Relaxed surfaces of Si5O14C2 (P-4n2)

Miller indices refer to the conventional cell with roughly a = 7.2 Å, c = 12.1 Å. A slab's termination, or an adsorbate's site, needn't be the most stable one. Unless it was free, the lattice is the bulk crystal's, which may come from another functional.

A (001) slab (4 C, 28 O and 10 Si atoms), relaxed in r2SCAN with the first 17 atoms held:
42
Lattice="7.1726 0 0 0 7.1726 0 0 0 25.9268" pbc="T T F"
O 7.163 2.281 11.039
O 0.01 4.892 11.039
C 3.586 0 12.001
O 2.765 0.821 12.001
Si 0 3.586 12.001
O 4.407 6.351 12.001
O 1.305 3.596 12.963
O 5.867 3.576 12.963
O 0 0 13.891
Si 1.482 3.589 14.572
Si 5.69 3.583 14.572
O 3.586 0 14.874
O 4.901 2.263 15.043
O 2.272 4.91 15.043
C 0 0 15.053
O 2.263 2.272 15.063
O 4.91 4.901 15.063
O 3.585 3.565 7.33
O 3.591 7.167 7.586
C 3.591 3.582 8.489
Si 2.357 0.008 8.765
O 0.008 3.589 8.773
Si 4.83 7.171 8.76
O 1.355 1.295 8.889
O 5.83 1.288 8.889
O 1.358 5.891 8.902
O 5.831 5.884 8.886
Si 0.005 2.082 9.409
Si 0.006 5.096 9.41
O 3.597 3.598 9.653
O 3.596 0.015 9.847
O 0 3.586 15.226
Si 3.582 1.482 15.53
Si 3.59 5.69 15.53
O 0 0 16.216
O 3.587 1.295 17.142
O 3.585 5.878 17.142
Si 3.585 0 18.117
O 6.004 3.58 18.063
C 7.165 3.627 18.078
O 1.152 3.674 18.076
O 3.584 0 19.62

A (112) slab (12 C, 84 O and 30 Si atoms), relaxed in r2SCAN with the first 46 atoms held:
126
Lattice="10.1436 0 0 0 15.8713 0 0 0 25.1933" pbc="T T F"
O 7.608 7.63 10.532
O 7.608 15.565 10.532
O 2.536 7.905 10.761
O 2.536 15.841 10.761
Si 1.49 6.726 11.147
Si 1.485 14.665 11.143
O 0.006 7.347 11.168
O 10.137 15.267 11.155
O 6.692 2.034 11.267
O 6.678 9.96 11.277
O 2.536 10.857 11.704
Si 8.658 7.469 11.758
Si 8.654 15.402 11.762
O 5.072 5.253 11.854
O 5.072 13.189 11.854
O 8.524 3.513 12.496
O 8.538 11.44 12.507
O 1.375 2.179 12.597
C 2.536 2.179 12.597
O 3.697 2.179 12.597
Si 7.608 2.179 12.597
O 1.865 6.135 12.595
C 5.072 6.147 12.597
O 8.278 6.143 12.585
C 2.536 10.115 12.597
Si 7.608 10.115 12.597
O 1.865 14.094 12.598
C 5.072 14.083 12.597
O 8.278 14.086 12.608
O 8.524 0.845 12.697
O 8.538 8.789 12.686
O 5.072 7.04 13.339
O 5.072 14.976 13.339
Si 8.654 4.828 13.432
Si 8.658 12.76 13.435
O 2.536 9.373 13.49
O 6.692 2.325 13.927
O 6.678 10.269 13.916
O 10.137 4.963 14.038
Si 1.485 5.565 14.05
O 0.006 12.883 14.025
Si 1.49 13.503 14.047
O 2.536 4.388 14.433
O 2.536 12.324 14.433
O 7.608 4.664 14.662
O 7.608 12.6 14.662
O 7.678 2.93 6.531
O 7.688 10.769 6.502
O 5.068 2.969 7.527
O 5.059 10.893 7.451
Si 6.649 2.633 7.6
Si 6.632 10.532 7.56
O 2.592 4.142 7.805
O 2.568 12.056 7.823
O 0.257 0.632 7.989
O 0.35 8.556 8.041
O 9.036 13.283 8.102
O 8.988 5.435 8.177
Si 3.727 3.082 8.419
Si 3.749 11.023 8.392
C 8.11 12.685 8.404
C 8.085 4.804 8.481
C 10.076 1.568 8.588
O 3.471 14.644 8.639
O 6.858 1.463 8.697
O 3.488 6.696 8.661
O 6.801 9.392 8.698
C 10.085 9.448 8.656
O 3.248 1.56 8.767
O 3.296 9.498 8.773
O 7.138 12.125 8.787
O 7.136 4.207 8.865
Si 2.886 5.215 9.046
Si 2.904 13.152 9.037
O 9.764 2.494 9.221
O 9.687 10.328 9.307
Si 3.579 0.15 9.527
Si 3.589 8.085 9.537
O 4.048 12.094 9.623
O 3.953 4.112 9.699
O 1.64 5.538 10.042
O 1.669 13.467 10.052
O 5.063 0.235 10.152
Si 6.544 0.865 10.156
O 5.06 8.15 10.198
Si 6.534 8.793 10.162
Si 6.544 3.494 15.037
O 5.063 4.123 15.041
Si 6.534 11.437 15.031
O 5.06 12.079 14.995
O 1.669 6.763 15.141
O 1.64 14.692 15.151
O 3.953 0.246 15.494
O 4.048 8.136 15.571
Si 3.579 4.208 15.666
Si 3.589 12.145 15.657
O 9.687 9.902 15.886
O 9.764 1.864 15.972
Si 2.886 15.015 16.147
Si 2.904 7.078 16.156
O 7.136 0.151 16.328
O 3.248 2.798 16.426
O 7.138 8.104 16.407
O 3.296 10.732 16.421
O 6.858 2.895 16.496
O 6.801 10.838 16.496
C 10.085 10.781 16.537
O 3.488 13.534 16.532
C 10.076 2.79 16.606
O 3.471 5.585 16.555
C 8.085 15.425 16.713
Si 3.727 1.277 16.774
C 8.11 7.544 16.789
Si 3.749 9.206 16.801
O 8.988 14.794 17.016
O 9.036 6.947 17.091
O 0.257 3.727 17.205
O 0.35 11.673 17.152
O 2.592 0.216 17.388
O 2.568 8.173 17.371
Si 6.649 1.725 17.593
Si 6.632 9.697 17.633
O 5.068 1.389 17.667
O 5.059 9.336 17.743
O 7.678 1.428 18.662
O 7.688 9.46 18.691

A (001) slab (4 C, 28 O and 10 Si atoms), relaxed in r2SCAN with the first 13 atoms held:
42
Lattice="7.1726 0 0 0 7.1726 0 0 0 24.9648" pbc="T T F"
O 3.586 3.586 10.111
O 7.163 2.281 11.039
O 0.01 4.892 11.039
C 3.586 0 12.001
O 2.765 0.821 12.001
Si 0 3.586 12.001
O 4.407 6.351 12.001
O 1.305 3.596 12.963
O 5.867 3.576 12.963
O 0 0 13.891
Si 1.482 3.589 14.572
Si 5.69 3.583 14.572
O 3.586 0 14.874
O 2.859 0.123 7.117
O 4.313 7.05 7.117
O 3.586 3.586 7.788
Si 2.214 0.01 8.65
Si 4.958 7.162 8.65
O 0 3.586 8.77
O 1.288 1.292 8.934
O 5.822 1.323 8.933
C 3.586 3.586 8.947
O 1.35 5.85 8.933
O 5.884 5.88 8.934
Si 7.153 2.103 9.424
Si 0.019 5.07 9.424
O 3.586 0 9.522
O 4.907 2.259 15.044
O 2.266 4.914 15.044
C 0 0 15.052
O 2.265 2.27 15.056
O 4.908 4.902 15.056
O 0 3.586 15.234
Si 3.584 1.48 15.536
Si 3.589 5.692 15.536
O 0 0 16.215
O 3.585 1.292 17.147
O 3.588 5.881 17.147
O 6.014 3.509 18.09
C 0 3.586 18.084
O 1.159 3.664 18.09
Si 3.586 0 18.192

A (100) slab (8 C, 56 O and 20 Si atoms), relaxed in r2SCAN with the first 47 atoms held:
84
Lattice="7.1726 0 0 0 12.2068 0 0 0 30.3461" pbc="T T F"
Si 0.003 5.622 11.245
O 2.272 0.01 11.404
O 0.01 4.014 11.422
O 4.91 12.197 11.413
O 0.821 9.155 11.906
Si 1.482 0.481 12.724
Si 5.69 0.481 12.73
O 1.305 2.09 12.717
O 5.867 2.09 12.737
Si 0 3.052 12.727
O 3.586 4.942 12.727
C 3.586 6.103 12.727
O 0 6.283 12.727
O 3.586 7.265 12.727
C 0 9.155 12.727
O 0 12.028 12.727
O 6.351 9.155 13.548
O 7.163 4.014 14.033
O 2.263 12.197 14.042
O 4.901 0.01 14.051
Si 7.17 5.622 14.21
Si 3.583 11.726 14.831
O 1.315 6.114 14.99
O 5.849 6.093 14.999
O 3.576 10.117 15.008
O 2.765 3.052 15.492
C 0 0 16.314
O 3.586 0.179 16.314
O 0 1.162 16.314
C 3.586 3.052 16.314
O 3.586 5.924 16.314
Si 2.104 6.584 16.31
Si 5.069 6.584 16.317
O 2.281 8.193 16.304
O 4.892 8.193 16.323
Si 3.586 9.155 16.314
O 0 11.045 16.314
O 4.407 3.052 17.135
O 1.323 6.093 17.628
O 5.858 6.114 17.637
O 3.596 10.117 17.619
Si 3.589 11.726 17.796
Si 0.003 5.622 18.417
O 2.272 0.01 18.576
O 0.01 4.014 18.595
O 4.91 12.197 18.585
O 0.821 9.155 19.079
O 0.001 6.067 5.5
Si 0.006 6.416 6.964
O 5.879 6.611 7.885
O 1.301 6.686 7.868
O 1.5 3.641 8.492
C 2.372 3.045 8.977
O 3.584 6.166 9.132
Si 2.109 6.835 9.251
Si 5.067 6.811 9.26
O 3.59 10.843 9.409
O 3.24 2.45 9.464
O 2.314 8.412 9.56
O 4.908 8.397 9.584
Si 3.607 9.284 9.98
O 1.316 6.105 10.447
O 5.844 6.078 10.463
Si 3.589 11.393 10.968
O 3.63 9.839 11.536
O 3.464 7.173 19.525
Si 0 2.887 19.616
C 6.971 9.082 19.628
C 3.394 6.039 19.751
Si 1.491 0.414 19.913
Si 5.678 0.419 19.922
O 1.322 2.061 19.911
O 5.853 2.066 19.923
O 0.015 6.079 19.914
O 7.171 12.01 19.913
O 3.338 4.897 19.966
O 5.942 9.106 20.165
O 2.295 12.191 21.232
O 4.879 0.018 21.253
Si 3.579 0.104 22.186
O 0.069 1.655 22.712
O 3.555 0.295 23.679
C 0.095 1.532 23.875
O 0.118 1.416 25.021

A (103) slab (12 C, 84 O and 30 Si atoms), relaxed in r2SCAN with the first 52 atoms held:
126
Lattice="7.1726 0 0 0 24.739 0 0 0 24.3241" pbc="T T F"
Si 0 10.648 10.159
Si 3.586 23.018 10.159
O 0 6.596 10.284
O 3.586 18.966 10.284
O 4.91 4.042 10.386
O 2.272 4.06 10.399
O 0.01 12.258 10.351
O 1.315 16.429 10.399
O 5.849 16.412 10.386
O 3.576 24.628 10.351
O 0 2.815 10.887
O 3.586 15.185 10.887
Si 1.482 3.144 11.46
Si 5.69 3.138 11.463
O 2.765 8.243 11.523
Si 2.104 15.513 11.46
Si 5.069 15.508 11.463
O 0.821 20.613 11.523
O 7.163 9.987 11.639
O 3.596 22.357 11.639
Si 3.583 0.837 11.663
O 2.263 1.755 11.683
O 4.901 1.758 11.705
Si 0.003 13.206 11.663
O 1.323 14.125 11.683
O 5.858 14.127 11.705
O 3.586 11.581 11.802
O 0 23.95 11.802
C 3.586 7.529 11.928
C 0 19.898 11.928
O 4.407 6.815 12.333
O 6.351 19.184 12.333
C 3.586 12.154 12.813
C 0 24.523 12.813
O 1.305 3.943 12.856
O 5.867 3.926 12.866
O 2.281 16.313 12.856
O 4.892 16.296 12.866
O 0 12.242 12.969
O 3.586 24.612 12.969
Si 7.17 10.627 13.126
Si 3.589 22.997 13.126
Si 0 4.41 13.698
Si 3.586 16.779 13.698
O 0 0.358 13.823
O 3.586 12.727 13.823
O 0.01 6.02 13.89
O 1.315 10.191 13.938
O 5.849 10.173 13.925
O 3.576 18.389 13.89
O 4.91 22.543 13.925
O 2.272 22.56 13.938
O 2.435 9.928 6.94
O 1.151 22.297 6.94
O 4.686 9.912 6.96
O 6.073 22.282 6.96
C 3.563 10.648 7.185
C 0.024 23.018 7.185
O 7.149 8.851 7.415
O 3.61 21.221 7.415
O 3.569 11.796 7.484
O 0.018 24.165 7.484
Si 1.474 9.134 8.007
Si 5.661 9.139 8.029
Si 2.112 21.504 8.007
Si 5.098 21.509 8.029
O 3.613 5.216 8.162
O 2.235 7.71 8.244
O 7.146 17.586 8.162
O 1.351 20.08 8.244
O 0.023 5.31 8.349
O 4.901 7.722 8.31
O 3.563 17.679 8.349
O 5.857 20.092 8.31
Si 3.563 6.844 8.59
Si 0.024 19.214 8.59
C 0.011 5.951 9.315
O 1.284 10.071 9.321
O 5.868 10.078 9.339
C 3.575 18.32 9.315
O 2.302 22.441 9.321
O 4.891 22.447 9.339
Si 3.591 4.768 9.789
Si 7.168 17.138 9.789
O 3.516 6.356 10.142
O 0.071 18.725 10.142
O 3.594 8.943 14.402
O 7.165 21.313 14.402
Si 2.115 9.266 14.984
Si 5.071 9.255 14.994
Si 1.471 21.636 14.984
Si 5.687 21.624 14.994
O 3.5 2.255 15.21
O 7.147 3.749 15.181
Si 0.018 6.963 15.205
O 1.335 7.879 15.204
O 5.866 7.876 15.246
O 0.087 14.625 15.21
O 3.612 16.118 15.181
Si 3.568 19.332 15.205
O 2.251 20.248 15.204
O 4.893 20.245 15.246
C 3.573 1.173 15.628
C 0.013 13.543 15.628
O 3.645 0.089 16.032
O 7.114 12.458 16.032
O 2.298 10.042 16.396
O 4.887 10.038 16.401
O 1.288 22.411 16.396
O 5.872 22.407 16.401
O 4.373 5.218 16.535
O 0.047 5.986 16.506
O 6.386 17.587 16.535
O 3.539 18.355 16.506
Si 7.065 4.38 16.671
Si 3.694 16.75 16.671
C 4.018 6.227 16.991
C 6.741 18.597 16.991
Si 3.591 10.415 17.301
Si 7.168 22.785 17.301
O 3.649 7.236 17.426
O 7.11 19.605 17.426
O 6.982 3.61 17.959
O 3.777 15.979 17.959
O 3.589 11.022 18.675
O 7.17 23.392 18.675
